Relaxed structures from a DFT study of the aqueous equilibrium [AlF5(H2O)]²⁻ + F⁻ ⇌ [AlF6]³⁻ + H2O

They can include metastable forms and fragments. Learned potentials proposed many of the starting structures.

A dissolved species (1 Al and 6 F atoms, charge -3, singlet), relaxed in B3LYP-D4 in a continuum of water:
7
pbc="F F F"
Al 0 0 0
F -1.529 1.041 -0.087
F -0.533 -0.648 1.652
F 0.534 0.648 -1.652
F 0.897 1.387 0.837
F -0.898 -1.387 -0.838
F 1.529 -1.04 0.087

A dissolved species with 12 outer waters (1 Al, 6 F, 24 H and 12 O atoms, charge -3, singlet), relaxed in B3LYP-D4 in a continuum of water:
43
pbc="F F F"
Al 0.295 0.107 0.156
F -1.365 0.907 0.23
F -0.03 -0.588 1.83
F 0.558 0.821 -1.493
F 1.073 1.577 0.941
F -0.43 -1.403 -0.61
F 1.939 -0.718 0.102
O 0.581 3.977 -0.116
H 0.821 3.107 0.285
H -0.392 3.9 -0.242
O 2.737 -1.679 -2.265
H 3.16 -2.519 -2.035
H 2.427 -1.316 -1.403
O 2.933 1.041 2.847
H 2.274 1.251 2.147
H 2.678 0.14 3.136
O -2.496 -1.359 -2.29
H -2.297 -0.492 -2.709
H -1.721 -1.473 -1.691
O 1.634 3.961 -2.653
H 1.902 4.874 -2.831
H 1.259 3.984 -1.736
O -1.476 1.133 -3.14
H -1.1 1.127 -4.032
H -0.695 1.04 -2.534
O -3.586 -0.594 0.243
H -3.458 -0.966 -0.655
H -2.813 0.013 0.315
O 2.238 -3.168 1.203
H 1.321 -3.505 1.107
H 2.187 -2.281 0.778
O 1.807 -1.517 3.499
H 1.064 -1.146 2.966
H 2.145 -2.212 2.897
O -0.492 -3.745 0.639
H -1.12 -3.463 1.334
H -0.434 -2.928 0.089
O -2.215 -2.085 2.266
H -2.813 -1.715 1.582
H -1.413 -1.52 2.174
O -2.122 3.345 -0.437
H -2.682 3.668 0.284
H -1.884 2.419 -0.18
